Relaxed point defects in GaTeHgSb (Pmn21)

Each is one defect in a periodic cell, named by the atoms that it adds and removes. Nearby atoms may have rearranged, and its site needn't be the most stable one. Unless it was free, the lattice is the bulk crystal's, which may come from another functional.

Te in place of one Ga atom (Ga11Hg12Sb12Te13, charge +2, atomic moments summing to 0.6 μB), relaxed in r2SCAN+rVV10:
48
Lattice="0 8.984 -6.3259 0 8.984 6.3259 13.185 0 0" pbc="T T T"
Sb 6.594 9.937 -4.91
Sb 2.395 9.882 -4.791
Sb 10.79 9.885 -4.795
Ga 6.592 7.868 -3.267
Ga 2.205 7.773 -3.18
Ga 10.976 7.776 -3.179
Hg 2.183 12.059 -3.156
Hg 10.994 12.055 -3.152
Hg 6.591 11.948 -3.093
Sb 4.415 8.034 -1.757
Sb 8.767 8.031 -1.754
Sb 13.183 8.061 -1.768
Te 0.011 3.786 -1.665
Te 4.401 3.418 -1.374
Te 8.792 3.417 -1.387
Te 4.378 12.369 -1.4
Te 8.803 12.368 -1.396
Te 13.183 12.377 -1.414
Ga 4.461 1.098 -0.171
Ga 8.722 1.103 -0.175
Te 0.001 1.109 -0.112
Ga 4.389 10.085 -0.094
Ga 8.792 10.083 -0.091
Ga 13.182 10.103 -0.095
Hg 4.449 6.006 0.044
Hg 8.744 5.996 0.04
Hg 4.474 14.962 -0.031
Hg 8.689 14.964 -0.031
Hg 13.179 6.109 0.111
Hg 13.179 14.832 0.197
Sb 2.189 9.935 1.38
Sb 10.995 9.941 1.383
Sb 6.59 9.962 1.37
Te 2.29 14.555 1.743
Te 10.881 14.561 1.74
Te 2.208 5.62 1.769
Te 6.596 5.564 1.803
Te 10.974 5.623 1.781
Te 6.584 14.548 1.791
Ga 6.589 7.902 3
Ga 2.243 7.914 3.07
Ga 10.935 7.922 3.073
Hg 2.282 11.959 3.16
Hg 6.591 11.954 3.2
Hg 10.926 11.972 3.158
Sb 13.181 7.737 4.526
Sb 4.43 8.021 4.531
Sb 8.745 8.023 4.531

Sb in place of one Te atom (Ga12Hg12Sb13Te11, charge -1), relaxed in r2SCAN+rVV10:
48
Lattice="0 8.984 -6.3259 0 8.984 6.3259 13.185 0 0" pbc="T T T"
Sb 6.593 9.942 -4.949
Sb 2.214 9.98 -4.937
Sb 10.972 9.978 -4.942
Ga 2.181 7.933 -3.263
Ga 6.594 7.905 -3.256
Ga 11 7.932 -3.268
Hg 2.061 11.974 -3.075
Hg 6.597 11.968 -3.133
Hg 11.144 11.961 -3.071
Sb 4.387 8.049 -1.781
Sb 8.797 8.048 -1.779
Sb 13.181 8.053 -1.752
Te 0.006 3.384 -1.388
Te 4.394 3.383 -1.387
Te 8.796 3.384 -1.388
Sb 0.008 12.394 -1.359
Te 4.393 12.363 -1.41
Te 8.805 12.362 -1.414
Ga 0.002 1.082 -0.087
Ga 4.391 1.07 -0.11
Ga 8.79 1.072 -0.112
Ga 0.001 10.126 -0.094
Ga 4.39 10.085 -0.087
Ga 8.797 10.087 -0.086
Hg 13.176 14.834 -0.071
Hg 4.379 6.003 0.006
Hg 8.806 6.005 0.012
Hg 13.177 5.985 0.008
Hg 4.374 14.939 0.028
Hg 8.8 14.934 0.022
Sb 2.193 9.925 1.4
Sb 6.594 9.939 1.394
Sb 10.996 9.927 1.401
Te 2.2 5.59 1.762
Te 6.59 5.585 1.754
Te 10.982 5.589 1.771
Te 2.172 14.611 1.787
Te 6.588 14.585 1.783
Te 11.001 14.608 1.786
Ga 2.185 7.883 3.073
Ga 6.591 7.88 3.063
Ga 10.996 7.886 3.074
Hg 2.2 11.993 3.162
Hg 6.595 11.981 3.187
Hg 10.995 11.991 3.168
Sb 4.392 8 4.551
Sb 8.787 8.001 4.551
Sb 13.183 8.012 4.581

Sb in place of one Hg atom (Ga12Hg11Sb13Te12, charge +3), loosely relaxed in r2SCAN+rVV10:
48
Lattice="0 8.984 -6.3259 0 8.984 6.3259 13.185 0 0" pbc="T T T"
Sb 6.594 9.986 -4.952
Sb 2.237 10 -4.94
Sb 10.955 10.002 -4.938
Ga 6.59 7.926 -3.307
Ga 2.195 7.99 -3.257
Ga 10.987 7.989 -3.258
Hg 2.387 12.062 -3.186
Hg 10.811 12.057 -3.175
Hg 6.592 11.973 -3.116
Sb 4.409 7.989 -1.8
Sb 8.771 7.99 -1.8
Sb 13.183 8.066 -1.786
Te 0.005 12.328 -1.451
Te 0.003 3.406 -1.405
Te 4.412 3.436 -1.428
Te 8.778 3.433 -1.43
Te 4.421 12.348 -1.32
Te 8.765 12.348 -1.323
Ga 8.773 1.15 -0.118
Ga 4.418 1.15 -0.122
Ga 4.392 10.008 -0.1
Ga 8.782 10.01 -0.102
Hg 4.56 14.962 -0.069
Hg 8.631 14.962 -0.067
Ga 0.003 1.173 0.009
Hg 4.443 5.991 0.034
Hg 8.734 5.988 0.028
Hg 13.173 6.021 0.023
Ga 13.182 10.032 0.011
Sb 13.18 14.734 0.034
Sb 2.21 9.898 1.424
Sb 6.589 9.898 1.367
Sb 10.968 9.895 1.421
Te 2.197 5.597 1.733
Te 10.973 5.593 1.739
Te 2.222 14.614 1.723
Te 10.957 14.609 1.73
Te 6.59 5.568 1.803
Te 6.592 14.552 1.829
Ga 6.593 7.88 3.046
Ga 2.257 7.826 3.093
Ga 10.926 7.826 3.094
Hg 2.209 11.893 3.239
Hg 6.595 11.903 3.173
Hg 10.986 11.887 3.239
Sb -0.001 8.078 4.569
Sb 4.426 8.066 4.562
Sb 8.756 8.066 4.564

Sb in place of one Hg atom (Ga12Hg11Sb13Te12, charge +1), loosely relaxed in r2SCAN+rVV10:
48
Lattice="0 8.984 -6.3259 0 8.984 6.3259 13.185 0 0" pbc="T T T"
Sb 2.22 9.942 -4.984
Sb 10.97 9.946 -4.977
Sb 6.596 9.948 -4.939
Ga 6.592 7.898 -3.274
Ga 2.2 7.997 -3.217
Ga 10.973 8.003 -3.208
Hg 2.376 11.991 -3.232
Hg 6.602 11.996 -3.162
Hg 10.833 11.992 -3.219
Sb 4.407 8.05 -1.771
Sb 13.181 8.014 -1.754
Sb 8.768 8.053 -1.76
Te 0.016 12.182 -1.624
Te 0.006 3.401 -1.379
Te 4.392 3.408 -1.382
Te 8.791 3.401 -1.39
Te 4.424 12.384 -1.371
Te 8.775 12.387 -1.368
Ga 0.001 1.107 -0.094
Ga 4.425 1.095 -0.121
Ga 8.766 1.095 -0.118
Ga -0.001 10.041 -0.077
Ga 4.409 10.082 -0.085
Ga 8.766 10.087 -0.079
Hg 4.394 6.007 0.011
Hg 8.788 5.995 0.006
Hg 4.437 14.992 -0.036
Hg 8.753 14.991 -0.031
Hg 13.179 5.984 0.051
Sb 13.163 14.622 0.115
Sb 2.2 9.936 1.385
Sb 10.982 9.935 1.383
Sb 6.587 9.964 1.41
Te 2.208 5.604 1.764
Te 6.591 5.592 1.752
Te 10.971 5.602 1.767
Te 6.589 14.58 1.758
Te 2.319 14.622 1.905
Te 10.837 14.624 1.938
Ga 6.592 7.889 3.034
Ga 2.199 7.893 3.067
Ga 10.984 7.894 3.067
Hg 2.196 11.908 3.23
Hg 11.001 11.899 3.238
Hg 6.585 11.998 3.202
Sb 4.404 8.051 4.52
Sb 8.778 8.05 4.523
Sb -0.001 8.031 4.559

Sb in place of one Hg atom (Ga12Hg11Sb13Te12, charge +2, atomic moments summing to 0.6 μB), loosely relaxed in r2SCAN+rVV10:
48
Lattice="0 8.984 -6.3259 0 8.984 6.3259 13.185 0 0" pbc="T T T"
Sb 2.227 9.97 -4.954
Sb 10.963 9.971 -4.953
Sb 6.595 9.968 -4.944
Ga 6.591 7.913 -3.291
Ga 2.195 7.981 -3.24
Ga 10.982 7.987 -3.234
Hg 2.377 12.024 -3.199
Hg 10.824 12.023 -3.193
Hg 6.601 11.99 -3.143
Sb 4.406 8.02 -1.787
Sb 8.77 8.02 -1.781
Sb 13.183 8.026 -1.77
Te 0.007 12.244 -1.525
Te 0.004 3.404 -1.389
Te 4.402 3.421 -1.404
Te 8.786 3.417 -1.41
Te 4.428 12.367 -1.346
Te 8.77 12.372 -1.346
Ga 4.42 1.124 -0.117
Ga 8.769 1.124 -0.116
Ga 4.404 10.047 -0.09
Ga 8.772 10.052 -0.091
Hg 4.483 14.979 -0.051
Ga 0.002 1.145 -0.033
Hg 4.414 6.001 0.022
Hg 8.764 5.992 0.017
Hg 13.179 5.994 0.041
Ga -0.001 10.026 -0.04
Hg 8.7 14.982 -0.044
Sb 13.174 14.698 0.057
Sb 2.206 9.915 1.4
Sb 6.589 9.932 1.393
Sb 10.975 9.916 1.395
Te 2.204 5.598 1.755
Te 6.589 5.583 1.775
Te 10.973 5.597 1.757
Te 2.261 14.603 1.81
Te 6.588 14.569 1.789
Te 10.908 14.606 1.828
Ga 6.593 7.885 3.043
Ga 2.23 7.863 3.075
Ga 10.955 7.865 3.073
Hg 2.202 11.889 3.24
Hg 10.994 11.884 3.242
Hg 6.59 11.96 3.185
Sb -0.001 8.09 4.546
Sb 4.412 8.061 4.542
Sb 8.771 8.061 4.543

Sb in place of one Ga atom (Ga11Hg12Sb13Te12, charge +1, atomic moments summing to 0.6 μB), relaxed in r2SCAN+rVV10:
48
Lattice="0 8.984 -6.3259 0 8.984 6.3259 13.185 0 0" pbc="T T T"
Sb 6.593 9.934 -4.932
Sb 2.34 9.908 -4.814
Sb 10.842 9.908 -4.813
Ga 6.59 7.884 -3.265
Ga 2.216 7.818 -3.197
Ga 10.962 7.818 -3.195
Hg 6.596 11.94 -3.112
Hg 2.199 12.041 -3.123
Hg 10.983 12.039 -3.119
Sb 4.415 8.021 -1.752
Sb 13.181 8.059 -1.776
Sb 8.762 8.02 -1.749
Te 0.006 3.75 -1.643
Te 4.399 3.394 -1.384
Te 8.791 3.39 -1.387
Te 0.001 12.379 -1.388
Te 4.401 12.369 -1.378
Te 8.785 12.367 -1.373
Sb 13.183 1.185 -0.16
Ga 4.43 1.088 -0.132
Ga 8.753 1.087 -0.132
Ga 4.392 10.074 -0.091
Ga 8.79 10.071 -0.086
Ga 13.183 10.092 -0.097
Hg 4.456 5.981 0.031
Hg 8.73 5.974 0.028
Hg 4.452 14.968 -0.008
Hg 8.719 14.969 -0.007
Hg 13.18 6.115 0.108
Hg 13.178 14.899 0.136
Sb 2.193 9.923 1.383
Sb 6.591 9.944 1.38
Sb 10.993 9.925 1.385
Te 2.263 14.575 1.747
Te 10.91 14.575 1.749
Te 2.219 5.591 1.753
Te 6.593 5.566 1.822
Te 10.96 5.591 1.758
Te 6.587 14.558 1.796
Ga 6.591 7.901 3.037
Ga 2.235 7.879 3.056
Ga 10.946 7.881 3.057
Hg 2.267 11.973 3.14
Hg 10.931 11.976 3.144
Hg 6.594 11.955 3.193
Sb 13.182 7.807 4.495
Sb 4.413 8.023 4.541
Sb 8.766 8.021 4.541

Hg in place of one Te atom (Ga12Hg13Sb12Te11, charge +2), relaxed in r2SCAN+rVV10:
48
Lattice="0 8.984 -6.3259 0 8.984 6.3259 13.185 0 0" pbc="T T T"
Sb 2.176 9.88 -4.96
Sb 11.021 9.882 -4.952
Sb 6.596 9.948 -4.916
Ga 2.214 7.839 -3.265
Ga 10.965 7.843 -3.258
Ga 6.59 7.881 -3.273
Hg 2.54 12.01 -3.338
Hg 10.66 12.018 -3.335
Hg 6.595 11.997 -3.139
Sb 4.401 7.989 -1.781
Sb 8.774 7.995 -1.781
Sb 13.183 7.965 -1.811
Te 0.003 3.429 -1.391
Te 4.406 3.397 -1.388
Te 8.789 3.39 -1.386
Hg 0.01 12.231 -1.377
Te 4.399 12.398 -1.325
Te 8.791 12.405 -1.328
Ga 0.003 1.145 -0.122
Ga 4.412 1.117 -0.082
Ga 8.787 1.113 -0.073
Ga 4.412 10.047 -0.135
Ga 8.772 10.055 -0.137
Hg 4.424 5.961 0.026
Hg 8.735 5.959 0.016
Ga 0 9.807 0.035
Hg 4.418 15.035 0.026
Hg 8.76 15.043 0.032
Hg 13.18 5.983 0.068
Hg 13.179 15.199 0.157
Sb 2.241 9.966 1.393
Sb 6.594 9.954 1.369
Sb 10.944 9.97 1.39
Te 2.214 14.529 1.737
Te 10.966 14.534 1.745
Te 2.189 5.625 1.801
Te 6.585 5.601 1.808
Te 10.979 5.63 1.793
Te 6.591 14.563 1.767
Ga 6.596 7.924 3.048
Ga 2.22 7.915 3.099
Ga 10.969 7.919 3.095
Hg 2.199 11.967 3.228
Hg 6.598 11.967 3.185
Hg 10.993 11.968 3.227
Sb 0.001 8.078 4.525
Sb 4.422 8.065 4.553
Sb 8.769 8.067 4.555

Hg in place of one Te atom (Ga12Hg13Sb12Te11, charge -2), relaxed in r2SCAN+rVV10:
48
Lattice="0 8.984 -6.3259 0 8.984 6.3259 13.185 0 0" pbc="T T T"
Sb 6.586 9.868 -5.002
Sb 10.997 10.043 -4.866
Sb 2.185 10.08 -4.845
Hg 6.572 12.037 -3.412
Ga 2.168 7.89 -3.336
Ga 11.014 7.871 -3.332
Ga 6.593 7.896 -3.197
Hg 10.932 11.729 -2.608
Hg 2.175 11.735 -2.531
Sb -0.001 7.844 -1.79
Sb 4.346 8.044 -1.78
Sb 8.836 8.042 -1.776
Te 4.349 3.388 -1.414
Te 8.831 3.381 -1.416
Te 13.18 3.455 -1.428
Te 4.652 12.379 -1.317
Te 8.506 12.376 -1.318
Hg 13.113 12.637 -1.214
Ga 13.181 10.151 -0.566
Hg 0.032 15.098 -0.286
Ga 4.328 1.087 -0.093
Ga 8.841 1.084 -0.091
Ga 4.417 10.074 -0.053
Ga 0.006 1.217 -0.039
Hg 4.208 6.013 0.04
Hg 8.956 6 0.035
Ga 8.766 10.071 -0.048
Hg 4.335 14.986 0.043
Hg 8.861 14.98 0.024
Hg 13.178 5.928 0.149
Sb 2.089 9.942 1.227
Sb 11.094 9.934 1.235
Sb 6.587 9.879 1.458
Te 6.584 5.648 1.669
Te 2.107 14.587 1.707
Te 11.085 14.579 1.688
Te 6.601 14.628 1.769
Te 2.171 5.516 1.923
Te 10.995 5.52 1.922
Ga 2.166 7.945 2.976
Ga 10.992 7.945 2.985
Ga 6.574 7.856 3.146
Hg 2.169 11.924 3.095
Hg 11.006 11.934 3.083
Hg 6.586 12.002 3.17
Sb 4.321 8.033 4.542
Sb 8.83 8.037 4.536
Sb 13.175 8.29 4.483

Hg in place of one Te atom (Ga12Hg13Sb12Te11, charge -4), loosely relaxed in r2SCAN+rVV10:
48
Lattice="0 8.984 -6.3259 0 8.984 6.3259 13.185 0 0" pbc="T T T"
Sb 10.941 9.89 -5.052
Sb 2.206 10.207 -4.828
Sb 6.56 10.227 -4.833
Hg 11.929 12.047 -3.59
Ga 6.571 8.023 -3.383
Ga 2.203 8.032 -3.337
Ga 10.97 7.97 -3.225
Hg 1.296 12.145 -2.444
Hg 6.732 11.988 -2.293
Sb 0.026 8.038 -1.78
Sb 4.395 8.066 -1.811
Sb 8.738 8.082 -1.801
Te 4.004 12.33 -1.608
Te 9.433 12.316 -1.483
Te 4.382 3.342 -1.413
Te 8.83 3.343 -1.422
Te 13.149 3.339 -1.376
Hg 12.252 12.382 -0.698
Hg 0.242 14.745 -0.382
Ga 0.071 0.981 -0.083
Ga 8.671 1.012 -0.103
Ga 0.025 10.099 -0.148
Ga 8.921 10.109 -0.08
Ga 4.345 10.151 -0.145
Hg 4.341 14.822 -0.103
Ga 4.374 1.03 -0.035
Hg 0.05 5.961 -0.035
Hg 4.389 5.996 -0.03
Hg 8.654 6.002 -0.038
Hg 8.883 14.796 0.032
Sb 6.613 10.027 1.303
Sb 2.191 9.949 1.382
Sb 11.058 9.785 1.474
Te 10.932 5.667 1.67
Te 6.574 14.618 1.731
Te 2.217 5.545 1.753
Te 6.549 5.497 1.789
Te 2.185 14.669 1.781
Te 11.128 14.7 1.79
Ga 6.571 7.878 2.931
Ga 2.249 7.876 2.975
Hg 11.018 12.042 3.023
Ga 10.936 7.832 3.189
Hg 2.151 12.037 3.152
Hg 6.598 12.014 3.174
Sb 0.071 8.049 4.474
Sb 4.411 8.008 4.518
Sb 8.687 7.92 4.567

Hg in place of one Te atom (Ga12Hg13Sb12Te11, charge +1, atomic moments summing to 0.5 μB), relaxed in r2SCAN+rVV10:
48
Lattice="0 8.984 -6.3259 0 8.984 6.3259 13.185 0 0" pbc="T T T"
Sb 2.164 9.882 -4.93
Sb 6.596 9.948 -4.91
Sb 11.032 9.883 -4.927
Ga 6.593 7.883 -3.254
Hg 2.516 12.028 -3.319
Hg 10.683 12.032 -3.317
Ga 2.183 7.827 -3.249
Ga 11 7.832 -3.243
Hg 6.593 12.003 -3.133
Sb 0 7.931 -1.765
Sb 4.389 7.999 -1.778
Sb 8.791 8.005 -1.775
Te 0.006 3.405 -1.416
Te 4.387 3.386 -1.379
Te 8.809 3.38 -1.38
Te 4.398 12.383 -1.311
Te 8.792 12.385 -1.317
Hg 13.182 12.429 -1.281
Ga 0.009 10.017 -0.19
Ga 0.004 1.144 -0.113
Ga 4.397 1.102 -0.066
Ga 8.799 1.099 -0.059
Ga 4.389 10.037 -0.09
Ga 8.801 10.043 -0.088
Hg 13.166 15.013 -0.066
Hg 13.175 5.913 0.044
Hg 4.41 5.966 0.031
Hg 8.752 5.961 0.02
Hg 4.388 15.017 0.063
Hg 8.79 15.016 0.054
Sb 11.023 9.943 1.348
Sb 2.174 9.942 1.355
Sb 6.595 9.945 1.387
Te 2.157 14.543 1.728
Te 11.01 14.544 1.739
Te 2.184 5.634 1.809
Te 6.587 5.613 1.816
Te 10.982 5.635 1.806
Te 6.594 14.568 1.78
Ga 2.206 7.941 3.093
Ga 6.594 7.928 3.091
Ga 10.982 7.944 3.088
Hg 2.218 11.959 3.172
Hg 6.597 11.966 3.203
Hg 10.981 11.951 3.174
Sb -0.001 8.102 4.532
Sb 4.399 8.046 4.573
Sb 8.79 8.051 4.572

Hg in place of one Te atom (Ga12Hg13Sb12Te11, charge -1, atomic moments summing to 0.5 μB), relaxed in r2SCAN+rVV10:
48
Lattice="0 8.984 -6.3259 0 8.984 6.3259 13.185 0 0" pbc="T T T"
Sb 6.584 9.941 -4.937
Sb 2.183 9.963 -4.894
Sb 11.047 9.972 -4.888
Ga 2.167 7.811 -3.334
Ga 6.578 7.908 -3.219
Ga 11.013 7.879 -3.241
Hg 6.543 12.019 -3.198
Hg 10.802 12.033 -3.084
Hg 2.111 11.711 -2.734
Sb 0.031 7.845 -1.765
Sb 4.345 8.011 -1.778
Sb 8.802 8.063 -1.77
Te 0.007 3.445 -1.423
Te 4.363 3.404 -1.399
Te 8.836 3.381 -1.407
Te 4.468 12.375 -1.308
Te 8.669 12.403 -1.318
Hg 12.976 12.499 -1.272
Ga 0.143 10.093 -0.453
Hg 13.032 14.978 -0.287
Ga 4.371 1.107 -0.085
Ga 0.027 1.193 -0.092
Ga 4.426 10.054 -0.063
Ga 8.821 1.11 -0.048
Hg 8.826 5.986 -0.005
Ga 8.83 10.086 -0.047
Hg 8.835 15.021 0.038
Hg 0.086 5.911 0.139
Hg 4.286 6.002 0.073
Hg 4.34 15 0.068
Sb 11.148 9.962 1.238
Sb 2.167 9.918 1.315
Sb 6.622 9.929 1.422
Te 2.056 14.54 1.645
Te 6.595 5.628 1.752
Te 10.985 5.642 1.821
Te 6.595 14.619 1.772
Te 11.025 14.601 1.753
Te 2.203 5.499 1.943
Ga 2.191 7.907 3.037
Ga 11.004 8.005 3.026
Ga 6.596 7.902 3.116
Hg 11.012 11.936 3.106
Hg 2.195 11.965 3.112
Hg 6.582 12.008 3.184
Sb 0.002 8.205 4.514
Sb 4.368 8.039 4.562
Sb 8.825 8.075 4.557

Hg in place of one Te atom (Ga12Hg13Sb12Te11, charge -3, atomic moments summing to 0.5 μB), relaxed in r2SCAN+rVV10:
48
Lattice="0 8.984 -6.3259 0 8.984 6.3259 13.185 0 0" pbc="T T T"
Sb 11.048 9.833 -5.018
Sb 6.573 10.055 -4.911
Sb 2.234 10.226 -4.778
Hg 11.931 12.079 -3.638
Ga 2.192 7.997 -3.364
Ga 6.59 7.952 -3.308
Ga 10.993 7.911 -3.174
Hg 6.692 11.971 -2.86
Hg 1.369 12.12 -2.36
Sb 0.052 7.987 -1.762
Sb 4.379 8.065 -1.814
Sb 8.76 8.077 -1.758
Te 4.212 12.345 -1.552
Te 9.151 12.326 -1.483
Te 4.37 3.367 -1.398
Te 8.853 3.352 -1.398
Te 13.166 3.357 -1.378
Hg 12.101 12.394 -0.763
Hg 0.108 14.774 -0.398
Ga 13.167 10.127 -0.239
Ga 0.154 1.021 -0.088
Ga 8.775 1.05 -0.066
Ga 4.328 1.05 -0.061
Ga 4.366 10.139 -0.126
Hg 4.361 14.857 -0.076
Hg 0.119 5.941 0.013
Hg 4.354 6.018 -0.021
Hg 8.722 5.984 -0.005
Ga 8.859 10.119 -0.048
Hg 8.814 14.779 0.062
Sb 2.154 9.986 1.327
Sb 11.043 9.803 1.444
Sb 6.594 10.005 1.359
Te 10.986 5.698 1.719
Te 2.138 14.646 1.712
Te 2.254 5.524 1.811
Te 6.563 5.577 1.785
Te 6.547 14.59 1.779
Te 11.077 14.674 1.791
Ga 2.24 7.902 2.938
Ga 6.589 7.914 3.026
Hg 11.034 12.023 3.036
Hg 2.165 12.044 3.132
Ga 10.939 7.891 3.208
Hg 6.598 11.994 3.222
Sb 4.382 8.021 4.524
Sb 0.085 8.086 4.47
Sb 8.722 7.934 4.637

Hg in place of one Sb atom (Ga12Hg13Sb11Te12, charge +1), relaxed in r2SCAN+rVV10:
48
Lattice="0 8.984 -6.3259 0 8.984 6.3259 13.185 0 0" pbc="T T T"
Sb 2.211 9.889 -5.022
Sb 10.887 9.965 -4.954
Sb 6.572 9.997 -4.894
Ga 2.179 7.904 -3.267
Ga 6.595 7.912 -3.273
Hg 2.236 12.046 -3.324
Hg 10.937 12.152 -3.301
Ga 10.994 7.945 -3.249
Hg 6.584 11.992 -3.061
Sb 8.793 8.041 -1.779
Sb 13.184 7.979 -1.774
Sb 4.388 8.062 -1.802
Te 13.171 3.424 -1.475
Te 0.009 12.274 -1.511
Te 4.408 3.394 -1.392
Te 8.795 3.452 -1.382
Te 4.323 12.363 -1.425
Te 8.831 12.385 -1.413
Ga 4.445 1.097 -0.127
Ga 8.693 1.153 -0.122
Ga 0.016 10.025 -0.077
Ga 4.357 10.084 -0.098
Ga 8.82 10.091 -0.111
Hg 4.585 14.948 -0.126
Hg 8.595 14.976 -0.125
Ga 13.114 1.318 0.037
Hg 4.448 6.004 -0.034
Hg 0.015 5.979 0.087
Hg 8.81 6.034 0.062
Hg 0.026 14.219 0.515
Sb 6.597 10.004 1.316
Sb 2.205 9.842 1.431
Sb 10.989 9.918 1.411
Te 10.799 14.666 1.71
Te 6.597 5.578 1.753
Te 2.267 5.66 1.765
Te 2.42 14.597 1.752
Te 6.596 14.559 1.821
Te 11.007 5.789 1.87
Ga 6.599 7.927 2.903
Hg 2.267 11.942 3.14
Hg 10.898 12.037 3.094
Hg 6.609 11.942 3.208
Ga 2.297 7.862 3.277
Ga 10.911 8.062 3.349
Hg 0.047 8.16 4.383
Sb 4.556 8.066 4.515
Sb 8.622 8.11 4.537

Hg in place of one Sb atom (Ga12Hg13Sb11Te12, charge +3), loosely relaxed in r2SCAN+rVV10:
48
Lattice="0 8.984 -6.3259 0 8.984 6.3259 13.185 0 0" pbc="T T T"
Sb 2.266 9.902 -4.954
Sb 6.594 9.896 -4.912
Sb 10.922 9.899 -4.948
Ga 2.216 7.899 -3.23
Ga 6.588 7.862 -3.23
Ga 10.965 7.89 -3.233
Hg 6.596 11.965 -3.181
Hg 2.272 11.932 -3.13
Hg 10.907 11.927 -3.123
Sb 13.181 8.005 -1.81
Sb 4.395 8.019 -1.741
Sb 8.783 8.011 -1.746
Te 13.183 12.339 -1.474
Te 0.003 3.43 -1.421
Te 4.422 12.35 -1.4
Te 8.758 12.351 -1.393
Te 4.449 3.41 -1.342
Te 8.771 3.411 -1.346
Ga 13.18 10.051 -0.155
Ga 4.449 1.108 -0.107
Ga 8.741 1.113 -0.102
Ga 4.426 10.062 -0.083
Ga 8.721 10.059 -0.096
Hg 4.503 14.906 -0.091
Hg 8.686 14.925 -0.105
Hg 13.183 6.047 0.038
Hg 4.429 5.986 0.051
Hg 8.786 5.981 0.051
Ga 0.001 1.375 0.157
Hg 0.004 14.18 0.685
Sb 10.988 10.028 1.339
Sb 2.169 10.047 1.367
Sb 6.581 9.968 1.432
Te 2.155 5.561 1.796
Te 6.603 5.577 1.802
Te 11.033 5.559 1.809
Te 2.429 14.577 1.823
Te 6.598 14.569 1.771
Te 10.759 14.572 1.812
Ga 2.526 7.89 2.809
Ga 10.672 7.894 2.82
Ga 6.59 7.892 3.033
Hg 6.613 12.029 3.187
Hg 10.915 11.968 3.24
Hg 2.295 11.984 3.27
Hg 13.112 8.686 4.137
Sb 4.443 8.04 4.569
Sb 8.74 8.057 4.56

Hg in place of one Sb atom (Ga12Hg13Sb11Te12, charge -1), relaxed in r2SCAN+rVV10:
48
Lattice="0 8.984 -6.3259 0 8.984 6.3259 13.185 0 0" pbc="T T T"
Sb 2.122 9.971 -5.032
Sb 11.066 9.955 -5.035
Sb 6.6 10.033 -4.877
Ga 2.142 7.935 -3.316
Ga 11.041 7.922 -3.312
Hg 10.949 12.013 -3.256
Ga 6.591 7.948 -3.241
Hg 2.258 12.02 -3.247
Hg 6.613 12.011 -3.003
Sb 4.349 8.046 -1.808
Sb 8.833 8.032 -1.804
Sb 0 7.996 -1.738
Te 13.183 3.638 -1.452
Te 0.007 12.127 -1.459
Te 4.358 3.374 -1.425
Te 8.83 3.371 -1.417
Te 4.346 12.378 -1.342
Te 8.869 12.369 -1.33
Hg 13.169 14.797 -0.545
Ga 0.002 1.279 -0.37
Ga 8.782 1.096 -0.059
Hg 4.375 5.959 -0.05
Ga 8.857 10.047 -0.069
Ga 4.343 10.061 -0.071
Ga 4.409 1.111 -0.048
Hg 8.787 5.96 -0.032
Ga 0.002 9.95 0.027
Hg 4.424 14.98 0.097
Hg 8.752 14.968 0.116
Hg 0.008 6.053 0.183
Sb 6.6 9.938 1.348
Sb 10.991 9.838 1.526
Sb 2.206 9.859 1.516
Te 11.112 14.647 1.64
Te 2.066 14.666 1.628
Te 6.58 5.573 1.736
Te 2.267 5.679 1.838
Te 10.922 5.667 1.826
Te 6.579 14.574 1.875
Ga 6.591 7.88 2.992
Hg 2.155 12.109 3.05
Hg 11.022 12.089 3.056
Hg 6.599 11.908 3.23
Ga 2.283 7.884 3.386
Ga 10.902 7.855 3.393
Hg 0 8.214 4.444
Sb 4.549 8.037 4.625
Sb 8.632 8.014 4.627

Hg in place of one Sb atom (Ga12Hg13Sb11Te12, charge -3), relaxed in r2SCAN+rVV10:
48
Lattice="0 8.984 -6.3259 0 8.984 6.3259 13.185 0 0" pbc="T T T"
Sb 6.596 9.902 -4.962
Sb 2.158 9.967 -4.866
Sb 11.035 9.971 -4.87
Ga 2.205 7.883 -3.238
Ga 6.589 7.899 -3.241
Ga 10.976 7.89 -3.237
Hg 6.606 12.012 -3.246
Hg 11.043 11.997 -3.053
Hg 2.172 11.99 -3.048
Sb 13.183 8.041 -1.751
Sb 4.403 8.053 -1.754
Sb 8.775 8.059 -1.755
Te 4.4 3.328 -1.385
Te 8.782 3.324 -1.384
Te 4.466 12.431 -1.394
Te 8.742 12.43 -1.396
Te 0.002 3.344 -1.345
Te 0.011 12.48 -1.281
Ga 0.004 0.917 -0.147
Ga 4.342 1.036 -0.062
Ga 8.847 1.031 -0.062
Hg 0.003 5.908 -0.063
Ga -0.001 10.121 -0.122
Ga 4.409 10.137 -0.111
Ga 8.779 10.137 -0.105
Hg 4.392 5.949 -0.031
Hg 8.778 5.954 -0.038
Hg 13.142 15.314 0.018
Hg 8.857 15.047 0.07
Hg 4.296 15.055 0.065
Sb 2.228 9.891 1.342
Sb 10.962 9.882 1.348
Sb 6.594 9.902 1.393
Te 2.225 5.529 1.698
Te 10.954 5.526 1.684
Te 6.59 5.656 1.768
Te 6.577 14.598 1.771
Te 2.201 14.532 1.883
Te 10.945 14.528 1.906
Ga 2.073 7.828 3.044
Ga 11.128 7.811 3.049
Ga 6.597 7.918 3.202
Hg 2.159 11.892 3.187
Hg 11.026 11.876 3.198
Hg 6.591 11.964 3.16
Hg 0.009 8.195 4.363
Sb 4.304 8.033 4.5
Sb 8.889 8.025 4.503
